Relaxed structures: SrAu2SnS4

Films of SrAu2SnS4 with (100) faces were cut to different thicknesses. Each has the bulk's composition, and bare surfaces. Indices refer to the conventional cell of the ordered crystal (I222). The in-plane lattice was held at the bulk's, and all atoms relaxed.

SrAu2SnS4 (I222), relaxed in PBEsol (Quantum ESPRESSO):
{"group": "I222", "cell": {"a": 6.481, "b": 7.615, "c": 7.907}, "sites": [["Au", "4h", 0, 0.1928, 0.5], ["S", "8k", 0.2119, 0.3069, 0.8266], ["Sn", "2d", 0, 0.5, 0], ["Sr", "2a", 0, 0, 0]]}

The (100) surface of SrAu2SnS4 (I222), 6.5 Å film, relaxed in r2SCAN (VASP):
16
Lattice="7.6773 0 0 0 8.2581 0 0 0 18.982" pbc="T T F"
S 1.477 2.647 6.178
S 6.201 5.611 6.178
Sn 0 4.129 7.448
Sr 3.839 4.129 7.375
Au 1.944 1.766 8.286
Au 5.733 6.492 8.286
S 6.108 2.555 8.441
S 1.569 5.703 8.441
S 2.269 1.574 10.541
S 5.408 6.684 10.541
Au 5.783 2.363 10.696
Au 1.895 5.895 10.696
Sn 3.839 0 11.534
Sr 0 0 11.607
S 5.315 1.482 12.804
S 2.362 6.776 12.804

The (100) surface of SrAu2SnS4 (I222), 6.5 Å film, relaxed in PBEsol (Quantum ESPRESSO):
16
Lattice="7.615 0 0 0 7.9061 0 0 0 18.982" pbc="T T F"
S 1.491 2.461 6.183
S 6.124 5.445 6.183
Sn 0 3.953 7.432
Sr 3.808 3.953 7.403
Au 1.899 1.667 8.328
Au 5.716 6.239 8.328
S 6.058 2.343 8.403
S 1.557 5.563 8.403
S 2.25 1.61 10.578
S 5.365 6.296 10.578
Au 5.706 2.286 10.654
Au 1.909 5.62 10.654
Sn 3.808 0 11.55
Sr 0 0 11.579
S 5.299 1.492 12.799
S 2.316 6.415 12.799

The (100) surface of SrAu2SnS4 (I222), 9.7 Å film, relaxed in r2SCAN (VASP):
24
Lattice="7.6773 0 0 0 8.2581 0 0 0 22.2163" pbc="T T F"
S 1.499 3.027 5.964
S 6.179 5.231 5.964
Sn 0 4.129 7.553
Au 2.002 1.654 7.715
Au 5.675 6.604 7.715
Sr 3.839 4.129 8.028
S 6.285 2.82 9.124
S 1.393 5.438 9.124
S 2.324 1.425 9.95
S 5.354 6.833 9.95
Sr 0 0 11.108
Sn 3.839 0 11.108
Au 1.431 4.129 11.108
Au 6.246 4.129 11.108
S 5.354 1.425 12.267
S 2.324 6.833 12.267
S 1.393 2.82 13.093
S 6.285 5.438 13.093
Sr 3.839 4.129 14.188
Au 5.675 1.654 14.501
Au 2.002 6.604 14.501
Sn 0 4.129 14.663
S 6.179 3.027 16.252
S 1.499 5.231 16.252

The (100) surface of SrAu2SnS4 (I222), 9.7 Å film, relaxed in PBEsol (Quantum ESPRESSO):
24
Lattice="7.615 0 0 0 7.9061 0 0 0 22.2163" pbc="T T F"
S 1.506 2.853 5.941
S 6.109 5.053 5.941
Sn 0 3.953 7.531
Au 1.936 1.548 7.756
Au 5.679 6.358 7.756
Sr 3.808 3.953 8.075
S 6.243 2.637 9.124
S 1.372 5.269 9.124
S 2.299 1.488 9.993
S 5.316 6.418 9.993
Sr 0 0 11.108
Sn 3.808 0 11.108
Au 1.412 3.953 11.108
Au 6.203 3.953 11.108
S 5.316 1.488 12.223
S 2.299 6.418 12.223
S 1.372 2.637 13.093
S 6.243 5.269 13.093
Sr 3.808 3.953 14.141
Au 5.679 1.548 14.46
Au 1.936 6.358 14.46
Sn 0 3.953 14.685
S 6.109 2.853 16.275
S 1.506 5.053 16.275

The (100) surface of SrAu2SnS4 (I222), 12.9 Å film, relaxed in r2SCAN (VASP):
32
Lattice="7.6773 0 0 0 8.2581 0 0 0 25.4506" pbc="T T F"
S 1.499 2.815 6.05
S 6.178 5.443 6.05
Sn 0 4.129 7.459
Sr 3.839 4.129 7.535
Au 1.905 1.592 7.959
Au 5.772 6.666 7.959
S 6.144 2.865 8.884
S 1.533 5.393 8.884
S 1.925 0.448 9.91
S 5.752 7.81 9.91
Au 1.454 3.992 10.734
Au 6.224 4.266 10.734
Sn 3.839 0 11.251
Sr 0 0 12.075
S 1.28 2.689 12.664
S 6.397 5.569 12.664
S 5.119 1.44 12.786
S 2.558 6.818 12.786
Sr 3.839 4.129 13.376
Sn 0 4.129 14.199
Au 5.292 0.137 14.716
Au 2.385 8.121 14.716
S 5.764 3.681 15.541
S 1.913 4.577 15.541
S 2.305 1.264 16.567
S 5.372 6.994 16.567
Au 5.744 2.537 17.492
Au 1.933 5.721 17.492
Sr 0 0 17.916
Sn 3.839 0 17.992
S 5.338 1.314 19.4
S 2.339 6.944 19.4

The (100) surface of SrAu2SnS4 (I222), 12.9 Å film, relaxed in PBEsol (Quantum ESPRESSO):
32
Lattice="7.615 0 0 0 7.9061 0 0 0 25.4506" pbc="T T F"
S 1.537 2.654 6.002
S 6.078 5.252 6.002
Sn 0 3.953 7.399
Sr 3.808 3.953 7.551
Au 1.89 1.491 7.947
Au 5.725 6.415 7.947
S 6.111 2.638 8.813
S 1.504 5.268 8.813
S 1.905 0.419 9.929
S 5.71 7.487 9.929
Au 1.433 3.887 10.663
Au 6.182 4.019 10.663
Sn 3.808 0 11.305
Sr 0 0 12.052
S 1.328 2.58 12.583
S 6.287 5.326 12.583
S 5.135 1.373 12.868
S 2.48 6.533 12.868
Sr 3.808 3.953 13.399
Sn 0 3.953 14.146
Au 5.241 0.066 14.788
Au 2.374 7.84 14.788
S 5.712 3.534 15.522
S 1.903 4.372 15.522
S 2.303 1.315 16.637
S 5.312 6.591 16.637
Au 5.698 2.462 17.503
Au 1.917 5.444 17.503
Sr 0 0 17.899
Sn 3.808 0 18.051
S 5.344 1.299 19.449
S 2.271 6.607 19.449

The (100) surface of SrAu2SnS4 (I222), 16.2 Å film, relaxed in r2SCAN (VASP):
40
Lattice="7.6773 0 0 0 8.2581 0 0 0 28.6849" pbc="T T F"
S 1.506 2.891 6.03
S 6.171 5.367 6.03
Sn 0 4.129 7.512
Sr 3.839 4.129 7.618
Au 1.903 1.623 7.899
Au 5.775 6.635 7.899
S 6.163 2.864 8.952
S 1.514 5.394 8.952
S 1.906 0.549 9.885
S 5.771 7.709 9.885
Au 1.473 4.084 10.872
Au 6.204 4.174 10.872
Sn 3.839 0 11.14
Sr 0 0 11.998
S 5.108 1.544 12.607
S 2.569 6.714 12.607
S 1.441 2.836 12.853
S 6.236 5.422 12.853
Au 2.416 0 14.342
Au 5.262 0 14.342
Sn 0 4.129 14.342
Sr 3.839 4.129 14.342
S 6.236 2.836 15.832
S 1.441 5.422 15.832
S 2.569 1.544 16.077
S 5.108 6.714 16.077
Sr 0 0 16.687
Sn 3.839 0 17.544
Au 6.204 4.084 17.812
Au 1.473 4.174 17.812
S 5.771 0.549 18.8
S 1.906 7.709 18.8
S 1.514 2.864 19.733
S 6.163 5.394 19.733
Au 5.775 1.623 20.786
Au 1.903 6.635 20.786
Sr 3.839 4.129 21.067
Sn 0 4.129 21.173
S 6.171 2.891 22.655
S 1.506 5.367 22.655

The (100) surface of SrAu2SnS4 (I222), 16.2 Å film, relaxed in PBEsol (Quantum ESPRESSO):
40
Lattice="7.615 0 0 0 7.9061 0 0 0 28.6849" pbc="T T F"
S 1.528 2.731 5.999
S 6.087 5.175 5.999
Sn 0 3.953 7.49
Sr 3.808 3.953 7.633
Au 1.874 1.517 7.905
Au 5.741 6.389 7.905
S 6.114 2.668 8.931
S 1.501 5.238 8.931
S 1.862 0.544 9.932
S 5.753 7.362 9.932
Au 1.438 3.944 10.85
Au 6.177 3.962 10.85
Sn 3.808 0 11.177
Sr 0 0 12.037
S 5.09 1.556 12.622
S 2.525 6.35 12.622
S 1.448 2.689 12.82
S 6.167 5.217 12.82
Au 2.403 0 14.342
Au 5.212 0 14.342
Sn 0 3.953 14.342
Sr 3.808 3.953 14.342
S 6.167 2.689 15.864
S 1.448 5.217 15.864
S 2.525 1.556 16.063
S 5.09 6.35 16.063
Sr 0 0 16.648
Sn 3.808 0 17.508
Au 6.177 3.944 17.835
Au 1.438 3.962 17.835
S 5.753 0.544 18.753
S 1.862 7.362 18.753
S 1.501 2.668 19.754
S 6.114 5.238 19.754
Au 5.741 1.517 20.78
Au 1.874 6.389 20.78
Sr 3.808 3.953 21.052
Sn 0 3.953 21.195
S 6.087 2.731 22.686
S 1.528 5.175 22.686
